Relaxed structures from a DFT study of these cases, among others:
- the reaction Ga(acac)* + F* + Hacac(g) → Ga(acac)2* + HF(g) at the added Ga atom (originally bonded to 6 F) on GaF3(01-12) with one added GaF3 unit
- the reaction Ga(acac)2* + F* → GaF(acac)2(g) at the added Ga atom (originally bonded to 6 F) on GaF3(01-12) with one added GaF3 unit
- the reaction Ga* + 3 F* → GaF3(g) at the added Ga atom (originally bonded to 6 F) on GaF3(01-12) with one added GaF3 unit
- the reaction Ga* + 3 F* + 2 Hacac(g) → GaF(acac)2(g) + 2 HF(g) at the added Ga atom (originally bonded to 6 F) on GaF3(01-12) with one added GaF3 unit
- the etch reaction GaF3(s) + 2 Hacac(g) → GaF(acac)2(g) + 2 HF(g) of bulk GaF3 (R-3c)
- the reaction Ga(acac)* + F* + Sn(acac)2(g) → Ga(acac)2* + SnF(acac)(g) at the added Ga atom (originally bonded to 6 F) on GaF3(01-12) with one added GaF3 unit
- the reaction Ga* + 3 F* + 2 Sn(acac)2(g) → GaF(acac)2(g) + 2 SnF(acac)(g) at the added Ga atom (originally bonded to 6 F) on GaF3(01-12) with one added GaF3 unit
- the added Ga atom (originally bonded to 6 F) carrying 1 acac (the surface has 1 F fewer) on GaF3(01-12) with one added GaF3 unit

They can include metastable forms and reference structures, such as a clean host or a free molecule. Learned potentials proposed many of the starting structures, and made any amorphous part.

A slab (C10F145Ga49H14O4), relaxed in r2SCAN+rVV10 with the first 56 atoms held:
222
Lattice="14.2072 0 0 0.9766 14.1736 0 0 0 32.5" pbc="T T F"
F 6.819 0.623 6
F 13.922 0.623 6
F 3.511 4.167 6.001
F 10.614 4.166 6
F 7.306 7.71 6
F 14.411 7.71 6.001
F 3.999 11.253 6.001
F 11.103 11.253 6
F 2.131 0.551 7.268
F 9.235 0.551 7.268
F 4.355 1.89 7.332
F 11.459 1.89 7.331
F 5.927 4.095 7.269
F 13.031 4.095 7.268
F 1.047 5.433 7.332
F 8.151 5.433 7.331
F 2.62 7.638 7.269
F 9.723 7.638 7.268
F 4.843 8.977 7.332
F 11.947 8.977 7.331
F 6.415 11.182 7.269
F 13.519 11.181 7.269
F 1.536 12.52 7.332
F 8.639 12.52 7.331
Ga 0.254 0.226 7.605
Ga 7.357 0.226 7.605
Ga 4.05 3.77 7.606
Ga 11.153 3.77 7.605
Ga 0.742 7.313 7.606
Ga 7.846 7.313 7.605
Ga 4.538 10.857 7.606
Ga 11.642 10.857 7.605
Ga 3.792 0.278 8.02
Ga 10.896 0.278 8.02
Ga 0.484 3.821 8.02
Ga 7.588 3.821 8.02
Ga 4.28 7.365 8.02
Ga 11.384 7.365 8.02
Ga 0.973 10.908 8.02
Ga 8.076 10.908 8.02
F 7.137 2.047 8.249
F 14.241 2.047 8.249
F 2.252 3.317 8.225
F 9.355 3.317 8.225
F 3.829 5.591 8.25
F 10.933 5.591 8.249
F 6.048 6.86 8.226
F 13.151 6.86 8.225
F 7.626 9.134 8.249
F 14.729 9.134 8.25
F 2.74 10.403 8.226
F 9.844 10.403 8.225
F 4.318 12.678 8.249
F 11.421 12.678 8.249
F 6.536 13.947 8.225
F 13.639 13.947 8.225
F 11.676 3.444 9.46
F 4.573 3.451 9.466
F 1.274 6.97 9.452
F 8.366 6.99 9.464
F 5.073 10.528 9.46
F 12.133 10.559 9.5
F 1.723 14.109 9.507
F 8.859 14.079 9.463
F 3.43 0.881 9.71
F 10.532 0.882 9.708
F 7.206 4.429 9.706
F 14.314 4.41 9.713
F 3.901 7.968 9.709
F 11.001 7.963 9.707
F 7.722 11.511 9.715
F 14.798 11.524 9.694
F 5.772 0.896 10.848
F 9.555 4.44 10.846
F 13.36 7.96 10.839
F 1.515 9.31 10.822
F 2.964 11.508 10.824
F 12.889 0.894 10.93
F 1.01 2.232 10.933
F 8.111 2.254 10.867
F 2.458 4.429 10.855
F 4.802 5.791 10.877
F 11.909 5.784 10.856
F 6.255 7.974 10.859
F 8.605 9.334 10.878
F 10.067 11.526 10.935
F 5.324 12.868 10.867
F 12.398 12.865 10.913
Ga 7.57 0.473 11.211
Ga 4.258 4.01 11.217
Ga 11.36 4.012 11.207
Ga 0.957 7.547 11.191
Ga 8.063 7.559 11.212
Ga 4.762 11.103 11.207
Ga 0.479 0.453 11.317
Ga 11.871 11.092 11.302
Ga 1.217 11.086 11.429
Ga 4.036 0.47 11.481
Ga 11.126 0.477 11.469
Ga 0.712 4.009 11.48
Ga 7.817 4.024 11.473
Ga 4.511 7.565 11.472
Ga 11.618 7.552 11.469
Ga 8.314 11.111 11.489
F 2.252 0.005 11.814
F 9.311 0.065 11.822
F 3.738 2.302 11.841
F 10.815 2.313 11.823
F 6.008 3.611 11.832
F 13.104 3.611 11.838
F 0.427 5.846 11.827
F 7.525 5.852 11.839
F 9.805 7.135 11.828
F 2.703 7.152 11.837
F 4.228 9.393 11.836
F 11.32 9.361 11.849
F 13.639 10.627 11.8
F 6.502 10.685 11.831
F 8.008 12.941 11.843
F 0.92 12.888 11.85
F 7.198 1.127 12.974
F 3.893 4.664 12.988
F 10.97 4.672 12.967
F 0.578 8.185 12.959
F 7.682 8.195 12.983
F 4.379 11.738 12.983
F 0.224 1.003 13.12
F 11.588 11.645 13.102
F 4.594 0.126 13.23
F 11.642 0.152 13.208
F 1.27 3.709 13.228
F 8.347 3.691 13.237
F 5.04 7.229 13.239
F 12.166 7.178 13.221
F 1.819 10.667 13.152
F 8.824 10.758 13.247
F 2.533 1.068 14.405
F 9.558 1.076 14.449
F 11.946 2.474 14.424
F 13.364 4.632 14.435
F 10.071 8.113 14.443
F 12.453 9.474 14.434
F 13.923 11.671 14.353
F 2.042 12.984 14.422
F 4.865 2.464 14.458
F 6.264 4.597 14.475
F 1.558 5.983 14.465
F 8.648 5.994 14.491
F 2.959 8.117 14.507
F 5.314 9.543 14.483
F 6.757 11.649 14.479
F 9.13 13.084 14.482
Ga 11.565 4.26 14.641
Ga 1.151 7.767 14.634
Ga 7.764 0.708 14.658
Ga 4.459 4.247 14.674
Ga 8.269 7.795 14.664
Ga 4.951 11.35 14.67
Ga 0.763 0.65 14.928
Ga 1.466 11.284 14.934
Ga 12.146 11.289 14.887
Ga 11.372 0.7 15.035
Ga 4.264 0.703 15.088
Ga 0.949 4.227 15.072
Ga 8.067 4.225 15.093
Ga 4.778 7.769 15.086
Ga 11.876 7.77 15.056
Ga 8.579 11.315 15.098
F 13.177 0.2 15.283
F 0.973 9.469 15.344
F 6.129 0.246 15.354
F 7.602 2.382 15.437
F 0.424 2.454 15.38
F 2.818 3.808 15.39
F 9.927 3.808 15.368
F 4.304 5.927 15.449
F 11.411 5.923 15.432
F 6.623 7.333 15.366
F 13.742 7.333 15.399
F 8.102 9.45 15.449
F 3.295 10.892 15.394
F 10.391 10.853 15.367
F 11.836 13.073 15.38
F 4.802 13.011 15.452
O 1.421 0.223 16.643
F 4.076 1.294 16.723
F 11.079 1.322 16.655
F 0.614 4.819 16.693
F 7.735 4.777 16.716
F 4.474 8.336 16.715
F 11.515 8.263 16.702
F 12.771 10.985 16.654
F 1.035 11.655 16.683
F 8.205 11.857 16.717
H 2.6 7.622 17.553
H 13.356 1.054 17.668
C 1.865 13.973 17.719
C 13.776 0.15 18.091
Ga 14.012 10.814 18.069
H 3.023 12.238 18.095
H 1.565 6.272 18.153
O 1.068 9.469 18.162
C 1.917 7.286 18.335
C 0.786 8.239 18.49
C 2.783 13.183 18.587
H 11.792 13.343 18.701
H 3.716 13.748 18.658
C 13.904 13.513 18.803
H 11.381 0.822 18.989
C 13.766 7.811 18.973
H 10.69 8.055 18.993
O 12.68 9.916 19.058
O 14.22 12.275 19.136
H 13.653 6.754 19.164
C 12.679 8.648 19.25
C 12.544 13.951 19.214
H 2.508 7.289 19.257
H 2.368 12.987 19.569
C 11.417 8.093 19.809
H 11.551 7.093 20.212
H 12.429 13.755 20.283
H 11.023 8.766 20.57

A slab (C10F145Ga49H14O4), relaxed in r2SCAN+rVV10 with the first 56 atoms held:
222
Lattice="14.2072 0 0 0.9766 14.1736 0 0 0 32.5" pbc="T T F"
F 6.819 0.623 6
F 13.922 0.623 6
F 3.511 4.167 6.001
F 10.614 4.166 6
F 7.306 7.71 6
F 14.411 7.71 6.001
F 3.999 11.253 6.001
F 11.103 11.253 6
F 2.131 0.551 7.268
F 9.235 0.551 7.268
F 4.355 1.89 7.332
F 11.459 1.89 7.331
F 5.927 4.095 7.269
F 13.031 4.095 7.268
F 1.047 5.433 7.332
F 8.151 5.433 7.331
F 2.62 7.638 7.269
F 9.723 7.638 7.268
F 4.843 8.977 7.332
F 11.947 8.977 7.331
F 6.415 11.182 7.269
F 13.519 11.181 7.269
F 1.536 12.52 7.332
F 8.639 12.52 7.331
Ga 0.254 0.226 7.605
Ga 7.357 0.226 7.605
Ga 4.05 3.77 7.606
Ga 11.153 3.77 7.605
Ga 0.742 7.313 7.606
Ga 7.846 7.313 7.605
Ga 4.538 10.857 7.606
Ga 11.642 10.857 7.605
Ga 3.792 0.278 8.02
Ga 10.896 0.278 8.02
Ga 0.484 3.821 8.02
Ga 7.588 3.821 8.02
Ga 4.28 7.365 8.02
Ga 11.384 7.365 8.02
Ga 0.973 10.908 8.02
Ga 8.076 10.908 8.02
F 7.137 2.047 8.249
F 14.241 2.047 8.249
F 2.252 3.317 8.225
F 9.355 3.317 8.225
F 3.829 5.591 8.25
F 10.933 5.591 8.249
F 6.048 6.86 8.226
F 13.151 6.86 8.225
F 7.626 9.134 8.249
F 14.729 9.134 8.25
F 2.74 10.403 8.226
F 9.844 10.403 8.225
F 4.318 12.678 8.249
F 11.421 12.678 8.249
F 6.536 13.947 8.225
F 13.639 13.947 8.225
F 4.57 3.446 9.467
F 11.677 3.44 9.459
F 1.266 6.986 9.466
F 8.364 6.989 9.463
F 5.069 10.534 9.463
F 12.133 10.567 9.506
F 1.758 14.076 9.462
F 8.851 14.079 9.466
F 3.413 0.882 9.709
F 10.514 0.875 9.707
F 7.207 4.42 9.71
F 14.318 4.418 9.711
F 3.906 7.97 9.708
F 11.013 7.959 9.709
F 7.725 11.508 9.717
F 14.817 11.518 9.706
F 12.874 0.885 10.844
F 2.965 11.521 10.839
F 5.76 0.891 10.853
F 1.012 2.238 10.879
F 8.108 2.245 10.877
F 2.46 4.424 10.863
F 9.557 4.427 10.85
F 4.81 5.786 10.873
F 11.915 5.776 10.854
F 6.257 7.973 10.855
F 13.37 7.96 10.862
F 1.527 9.318 10.868
F 8.605 9.332 10.881
F 10.067 11.529 10.945
F 5.3 12.878 10.875
F 12.402 12.864 10.919
Ga 0.464 0.461 11.212
Ga 7.565 0.467 11.216
Ga 4.264 4.012 11.216
Ga 11.364 4.009 11.207
Ga 0.963 7.55 11.221
Ga 8.064 7.555 11.214
Ga 4.76 11.099 11.214
Ga 11.872 11.088 11.317
Ga 4.022 0.476 11.476
Ga 11.123 0.47 11.466
Ga 0.714 4.01 11.479
Ga 7.819 4.019 11.478
Ga 11.621 7.547 11.476
Ga 4.516 7.562 11.472
Ga 1.222 11.097 11.463
Ga 8.317 11.106 11.496
F 2.215 0.055 11.829
F 9.31 0.057 11.824
F 3.732 2.304 11.844
F 10.828 2.303 11.82
F 6.008 3.602 11.835
F 13.113 3.594 11.829
F 0.434 5.835 11.844
F 7.522 5.845 11.838
F 2.716 7.13 11.827
F 9.804 7.119 11.81
F 4.227 9.39 11.842
F 11.314 9.358 11.841
F 13.646 10.637 11.812
F 6.5 10.688 11.83
F 0.929 12.927 11.841
F 8.001 12.938 11.845
F 0.099 1.091 12.99
F 7.169 1.111 12.98
F 10.985 4.648 12.97
F 3.891 4.653 12.991
F 0.619 8.162 12.997
F 7.676 8.184 12.983
F 4.395 11.744 12.99
F 11.606 11.646 13.11
F 4.548 0.136 13.24
F 11.7 0.174 13.203
F 1.255 3.656 13.239
F 8.346 3.681 13.24
F 5.051 7.213 13.232
F 12.16 7.163 13.214
F 1.829 10.787 13.198
F 8.809 10.762 13.257
F 9.55 1.073 14.36
F 11.965 2.463 14.443
F 10.062 8.112 14.37
F 12.453 9.47 14.384
F 13.952 11.738 14.354
F 2.457 1.033 14.456
F 4.84 2.445 14.485
F 6.266 4.568 14.474
F 13.382 4.576 14.451
F 1.549 5.96 14.485
F 8.65 5.982 14.497
F 2.971 8.093 14.485
F 5.317 9.531 14.475
F 6.755 11.642 14.516
F 9.11 13.085 14.512
F 2.051 13.084 14.608
Ga 0.649 0.712 14.686
Ga 7.767 0.707 14.659
Ga 4.463 4.244 14.676
Ga 11.569 4.255 14.656
Ga 1.156 7.756 14.705
Ga 8.279 7.788 14.664
Ga 4.949 11.332 14.68
Ga 12.171 11.276 14.909
Ga 11.344 0.697 15.03
Ga 1.437 11.31 15.037
Ga 4.262 0.682 15.091
Ga 0.962 4.211 15.086
Ga 8.076 4.219 15.101
Ga 4.785 7.761 15.08
Ga 11.86 7.796 15.056
Ga 8.587 11.3 15.124
F 0.991 9.488 15.318
F 11.836 13.087 15.337
F 6.116 0.267 15.374
F 13.212 0.273 15.387
F 7.618 2.369 15.448
F 2.823 3.794 15.385
F 9.929 3.792 15.366
F 11.414 5.918 15.414
F 6.627 7.323 15.357
F 13.706 7.318 15.368
F 3.293 10.894 15.391
F 10.391 10.853 15.354
F 4.788 13.005 15.445
F 0.507 2.374 15.458
F 4.309 5.916 15.451
F 8.109 9.435 15.463
F 10.943 1.325 16.611
F 12.818 10.955 16.582
F 3.897 1.23 16.707
F 0.605 4.73 16.716
F 7.721 4.758 16.721
F 4.475 8.318 16.712
F 11.39 8.267 16.668
F 8.213 11.831 16.748
H 2.302 7.538 16.793
F 1.122 11.733 16.766
H 0.718 6.933 17.445
C 1.652 7.436 17.677
O 14.486 9.318 17.896
C 1.402 8.806 18.229
H 2.243 6.812 18.347
Ga 13.937 11.106 18.263
O 13.512 12.951 18.45
H 9.98 9.664 18.636
H 12.106 1.209 18.732
C 12.387 13.372 18.904
C 2.365 9.417 19.029
H 10.38 1.069 19.144
C 11.268 12.559 19.122
H 3.293 8.888 19.191
O 12.398 10.477 19.159
C 11.317 11.17 19.222
C 11.368 0.639 19.288
H 10.327 13.046 19.332
C 10.079 10.374 19.462
H 9.189 10.995 19.518
O 1.13 11.373 19.538
C 2.182 10.651 19.652
H 3.567 12.178 20.129
H 11.612 0.695 20.355
H 10.192 9.784 20.374
C 3.243 11.218 20.538
H 4.099 10.555 20.634
H 2.818 11.421 21.522

A slab (C10F145Ga49H14O4), relaxed in r2SCAN+rVV10 with the first 56 atoms held:
222
Lattice="14.2072 0 0 0.9766 14.1736 0 0 0 32.5" pbc="T T F"
F 6.819 0.623 6
F 13.922 0.623 6
F 3.511 4.167 6.001
F 10.614 4.166 6
F 7.306 7.71 6
F 14.411 7.71 6.001
F 3.999 11.253 6.001
F 11.103 11.253 6
F 2.131 0.551 7.268
F 9.235 0.551 7.268
F 4.355 1.89 7.332
F 11.459 1.89 7.331
F 5.927 4.095 7.269
F 13.031 4.095 7.268
F 1.047 5.433 7.332
F 8.151 5.433 7.331
F 2.62 7.638 7.269
F 9.723 7.638 7.268
F 4.843 8.977 7.332
F 11.947 8.977 7.331
F 6.415 11.182 7.269
F 13.519 11.181 7.269
F 1.536 12.52 7.332
F 8.639 12.52 7.331
Ga 0.254 0.226 7.605
Ga 7.357 0.226 7.605
Ga 4.05 3.77 7.606
Ga 11.153 3.77 7.605
Ga 0.742 7.313 7.606
Ga 7.846 7.313 7.605
Ga 4.538 10.857 7.606
Ga 11.642 10.857 7.605
Ga 3.792 0.278 8.02
Ga 10.896 0.278 8.02
Ga 0.484 3.821 8.02
Ga 7.588 3.821 8.02
Ga 4.28 7.365 8.02
Ga 11.384 7.365 8.02
Ga 0.973 10.908 8.02
Ga 8.076 10.908 8.02
F 7.137 2.047 8.249
F 14.241 2.047 8.249
F 2.252 3.317 8.225
F 9.355 3.317 8.225
F 3.829 5.591 8.25
F 10.933 5.591 8.249
F 6.048 6.86 8.226
F 13.151 6.86 8.225
F 7.626 9.134 8.249
F 14.729 9.134 8.25
F 2.74 10.403 8.226
F 9.844 10.403 8.225
F 4.318 12.678 8.249
F 11.421 12.678 8.249
F 6.536 13.947 8.225
F 13.639 13.947 8.225
F 4.569 3.446 9.467
F 11.677 3.441 9.46
F 1.267 6.983 9.465
F 8.363 6.989 9.464
F 5.071 10.532 9.461
F 12.132 10.567 9.507
F 1.758 14.076 9.462
F 8.85 14.079 9.466
F 3.414 0.881 9.71
F 10.516 0.873 9.708
F 7.207 4.42 9.71
F 14.319 4.417 9.712
F 3.907 7.968 9.71
F 11.013 7.958 9.71
F 7.725 11.508 9.717
F 14.811 11.525 9.701
F 12.874 0.883 10.844
F 2.965 11.52 10.832
F 5.76 0.891 10.854
F 1.013 2.239 10.88
F 8.108 2.245 10.878
F 2.46 4.424 10.866
F 9.558 4.428 10.852
F 4.809 5.785 10.876
F 11.916 5.776 10.858
F 6.256 7.972 10.858
F 13.369 7.959 10.862
F 1.526 9.317 10.856
F 8.605 9.33 10.881
F 10.068 11.529 10.945
F 5.3 12.877 10.873
F 12.404 12.864 10.924
Ga 0.464 0.461 11.212
Ga 7.565 0.466 11.218
Ga 4.264 4.01 11.218
Ga 11.365 4.008 11.208
Ga 0.963 7.55 11.219
Ga 8.064 7.555 11.216
Ga 4.761 11.098 11.21
Ga 11.872 11.088 11.32
Ga 1.221 11.096 11.449
Ga 4.022 0.475 11.478
Ga 11.123 0.47 11.47
Ga 0.714 4.01 11.482
Ga 7.819 4.019 11.478
Ga 11.62 7.547 11.477
Ga 4.516 7.562 11.475
Ga 8.318 11.106 11.494
F 2.215 0.055 11.829
F 9.31 0.057 11.825
F 3.732 2.303 11.846
F 10.829 2.304 11.821
F 6.008 3.6 11.834
F 13.113 3.594 11.832
F 0.435 5.836 11.845
F 7.521 5.845 11.838
F 2.714 7.133 11.829
F 9.804 7.119 11.814
F 4.227 9.39 11.841
F 11.315 9.358 11.845
F 13.649 10.633 11.807
F 6.501 10.686 11.828
F 0.933 12.924 11.841
F 8 12.937 11.843
F 0.1 1.096 12.987
F 7.168 1.111 12.981
F 3.889 4.648 12.993
F 10.988 4.646 12.974
F 0.62 8.168 12.995
F 7.677 8.183 12.985
F 4.395 11.742 12.984
F 11.612 11.639 13.113
F 4.545 0.136 13.243
F 11.698 0.185 13.207
F 1.252 3.661 13.243
F 8.348 3.682 13.24
F 5.046 7.213 13.237
F 12.158 7.169 13.219
F 1.831 10.762 13.18
F 8.816 10.76 13.252
F 9.547 1.083 14.364
F 10.062 8.113 14.386
F 12.466 9.475 14.408
F 13.954 11.727 14.353
F 2.455 1.029 14.462
F 4.837 2.441 14.503
F 11.96 2.463 14.472
F 6.263 4.567 14.463
F 13.379 4.573 14.462
F 1.553 5.961 14.492
F 8.646 5.984 14.495
F 2.968 8.094 14.494
F 5.329 9.523 14.48
F 6.762 11.644 14.497
F 9.112 13.087 14.501
F 2.048 13.08 14.565
Ga 0.647 0.707 14.682
Ga 7.765 0.708 14.662
Ga 4.461 4.241 14.679
Ga 11.564 4.257 14.663
Ga 1.155 7.757 14.701
Ga 8.276 7.79 14.669
Ga 4.962 11.326 14.67
Ga 12.174 11.279 14.922
Ga 11.335 0.696 15.043
Ga 1.453 11.298 14.999
Ga 4.259 0.674 15.099
Ga 0.961 4.214 15.095
Ga 8.071 4.221 15.098
Ga 4.782 7.757 15.087
Ga 11.861 7.795 15.062
Ga 8.593 11.302 15.118
F 0.989 9.483 15.338
F 11.82 13.089 15.32
F 6.115 0.264 15.377
F 13.209 0.275 15.379
F 7.61 2.372 15.446
F 2.82 3.791 15.389
F 9.923 3.795 15.372
F 11.411 5.918 15.42
F 6.625 7.322 15.364
F 13.71 7.309 15.363
F 10.394 10.849 15.351
F 3.303 10.88 15.362
F 4.789 12.993 15.443
F 0.508 2.372 15.457
F 4.31 5.912 15.455
F 8.102 9.442 15.457
F 10.916 1.294 16.634
F 12.813 11.027 16.616
F 3.885 1.201 16.719
F 0.614 4.741 16.725
F 7.706 4.764 16.714
F 4.458 8.31 16.717
F 11.423 8.261 16.681
F 1.18 11.741 16.723
F 8.209 11.847 16.734
H 2.241 7.586 16.908
H 0.593 7.099 17.502
C 1.542 7.559 17.76
O 14.41 9.474 18.006
H 12.788 1.532 18.191
Ga 13.988 11.322 18.222
O 13.776 13.217 18.157
C 1.347 8.961 18.257
H 2.06 6.933 18.487
C 2.388 9.598 18.932
C 12.998 13.864 18.944
H 3.323 9.066 19.027
C 12.318 1.146 19.092
H 11.423 1.723 19.318
O 12.477 11 19.307
C 2.272 10.858 19.52
O 1.22 11.586 19.471
C 11.959 13.287 19.682
H 9.836 10.989 19.799
C 11.725 11.918 19.796
H 3.737 12.363 19.777
H 13.021 1.259 19.923
H 11.301 13.955 20.22
C 3.418 11.446 20.279
H 4.26 10.763 20.353
C 10.528 11.413 20.532
H 10.02 12.199 21.085
H 10.821 10.604 21.201
H 3.081 11.732 21.277

A slab (C10F145Ga49H14O4), relaxed in r2SCAN+rVV10 with the first 56 atoms held:
222
Lattice="14.2072 0 0 0.9766 14.1736 0 0 0 32.5" pbc="T T F"
F 6.819 0.623 6
F 13.922 0.623 6
F 3.511 4.167 6.001
F 10.614 4.166 6
F 7.306 7.71 6
F 14.411 7.71 6.001
F 3.999 11.253 6.001
F 11.103 11.253 6
F 2.131 0.551 7.268
F 9.235 0.551 7.268
F 4.355 1.89 7.332
F 11.459 1.89 7.331
F 5.927 4.095 7.269
F 13.031 4.095 7.268
F 1.047 5.433 7.332
F 8.151 5.433 7.331
F 2.62 7.638 7.269
F 9.723 7.638 7.268
F 4.843 8.977 7.332
F 11.947 8.977 7.331
F 6.415 11.182 7.269
F 13.519 11.181 7.269
F 1.536 12.52 7.332
F 8.639 12.52 7.331
Ga 0.254 0.226 7.605
Ga 7.357 0.226 7.605
Ga 4.05 3.77 7.606
Ga 11.153 3.77 7.605
Ga 0.742 7.313 7.606
Ga 7.846 7.313 7.605
Ga 4.538 10.857 7.606
Ga 11.642 10.857 7.605
Ga 3.792 0.278 8.02
Ga 10.896 0.278 8.02
Ga 0.484 3.821 8.02
Ga 7.588 3.821 8.02
Ga 4.28 7.365 8.02
Ga 11.384 7.365 8.02
Ga 0.973 10.908 8.02
Ga 8.076 10.908 8.02
F 7.137 2.047 8.249
F 14.241 2.047 8.249
F 2.252 3.317 8.225
F 9.355 3.317 8.225
F 3.829 5.591 8.25
F 10.933 5.591 8.249
F 6.048 6.86 8.226
F 13.151 6.86 8.225
F 7.626 9.134 8.249
F 14.729 9.134 8.25
F 2.74 10.403 8.226
F 9.844 10.403 8.225
F 4.318 12.678 8.249
F 11.421 12.678 8.249
F 6.536 13.947 8.225
F 13.639 13.947 8.225
F 4.571 3.448 9.468
F 11.674 3.439 9.462
F 1.264 6.988 9.469
F 8.367 6.981 9.457
F 5.067 10.532 9.459
F 12.13 10.569 9.509
F 1.757 14.08 9.463
F 8.854 14.082 9.468
F 3.421 0.885 9.71
F 10.524 0.862 9.717
F 7.211 4.419 9.711
F 14.318 4.422 9.71
F 3.903 7.967 9.708
F 11.003 7.967 9.701
F 7.719 11.523 9.707
F 14.817 11.51 9.709
F 11.908 5.772 10.844
F 6.256 7.97 10.848
F 2.957 11.518 10.839
F 5.768 0.894 10.862
F 12.874 0.886 10.856
F 1.014 2.244 10.874
F 8.113 2.246 10.879
F 2.463 4.429 10.865
F 9.561 4.428 10.861
F 4.812 5.785 10.874
F 13.369 7.961 10.865
F 1.526 9.318 10.87
F 8.602 9.33 10.857
F 10.068 11.531 10.936
F 5.302 12.88 10.867
F 12.404 12.863 10.939
Ga 0.467 0.464 11.215
Ga 7.572 0.467 11.221
Ga 4.266 4.012 11.219
Ga 11.367 4.005 11.213
Ga 0.966 7.554 11.226
Ga 8.062 7.555 11.202
Ga 4.755 11.101 11.206
Ga 11.869 11.087 11.325
Ga 4.027 0.476 11.478
Ga 11.131 0.467 11.49
Ga 0.717 4.015 11.477
Ga 7.821 4.018 11.481
Ga 11.616 7.546 11.453
Ga 4.515 7.562 11.471
Ga 1.218 11.095 11.476
Ga 8.313 11.107 11.472
F 2.22 0.06 11.828
F 9.315 0.064 11.843
F 3.735 2.306 11.846
F 10.833 2.303 11.832
F 6.012 3.602 11.838
F 13.116 3.599 11.832
F 0.433 5.84 11.845
F 7.524 5.846 11.836
F 2.717 7.13 11.834
F 9.801 7.124 11.809
F 4.227 9.389 11.836
F 11.306 9.353 11.837
F 13.641 10.631 11.814
F 6.5 10.681 11.805
F 0.924 12.928 11.835
F 8.005 12.937 11.842
F 0.108 1.115 12.982
F 7.194 1.116 12.989
F 10.994 4.641 12.987
F 3.897 4.653 12.996
F 0.634 8.171 13.008
F 7.685 8.189 12.97
F 4.386 11.748 12.969
F 11.601 11.633 13.122
F 4.563 0.143 13.241
F 11.686 0.177 13.239
F 1.26 3.678 13.238
F 8.353 3.679 13.244
F 12.144 7.124 13.184
F 5.051 7.209 13.229
F 8.825 10.737 13.219
F 1.796 10.757 13.215
F 12.429 9.434 14.338
F 10.073 8.092 14.418
F 5.356 9.522 14.436
F 6.756 11.653 14.4
F 13.924 11.676 14.401
F 2.07 13.082 14.434
F 2.482 1.04 14.472
F 9.574 1.058 14.46
F 4.848 2.451 14.503
F 11.962 2.455 14.494
F 6.271 4.575 14.478
F 13.376 4.582 14.459
F 1.558 5.976 14.51
F 8.665 5.976 14.471
F 2.986 8.107 14.523
F 9.121 13.081 14.482
Ga 8.272 7.775 14.647
Ga 0.676 0.69 14.666
Ga 7.781 0.705 14.67
Ga 11.574 4.249 14.675
Ga 4.466 4.251 14.684
Ga 1.171 7.779 14.72
Ga 4.963 11.325 14.65
Ga 12.157 11.241 14.93
Ga 11.879 7.767 15.002
Ga 4.279 0.674 15.099
Ga 11.38 0.667 15.1
Ga 0.965 4.209 15.087
Ga 8.077 4.223 15.1
Ga 4.804 7.77 15.076
Ga 1.455 11.334 15.065
Ga 8.564 11.298 15.057
F 6.638 7.29 15.344
F 13.691 7.285 15.294
F 10.356 10.84 15.325
F 3.329 10.859 15.35
F 13.252 0.242 15.381
F 6.137 0.262 15.382
F 0.518 2.367 15.43
F 7.617 2.38 15.447
F 2.826 3.804 15.394
F 9.936 3.81 15.392
F 11.415 5.942 15.439
F 8.096 9.428 15.428
F 0.994 9.48 15.405
F 4.812 12.993 15.432
F 11.868 13.044 15.392
F 4.319 5.929 15.458
F 11.405 8.379 16.637
F 12.707 10.723 16.603
F 3.932 1.213 16.722
F 11.051 1.272 16.704
F 0.598 4.735 16.713
F 7.745 4.795 16.716
F 4.586 8.375 16.707
F 8.089 11.828 16.654
F 1.251 11.931 16.695
H 1.236 6.832 17.072
H 2.587 8.074 17.18
C 1.74 7.594 17.677
O 13.76 8.435 17.752
C 0.754 8.611 18.158
Ga 12.272 9.534 18.177
O 10.724 10.623 18.364
H 2.179 7.048 18.516
H 9.101 12.395 18.821
C 1.184 9.661 18.962
H 7.802 11.237 19.145
H 2.242 9.73 19.172
C 9.767 10.402 19.185
O 11.623 8.157 19.328
O 13.284 10.699 19.296
C 14.557 10.673 19.44
C 8.817 11.533 19.414
H 0.878 12.702 19.477
H 10.107 6.066 19.92
C 10.476 8.146 19.902
C 9.572 9.203 19.88
C 0.927 11.847 20.157
H 1.963 11.688 20.446
H 8.673 9.114 20.474
H 8.816 11.788 20.476
C 10.159 6.886 20.64
H 14.526 12.087 21.029
H 9.217 6.946 21.18
H 10.971 6.652 21.329
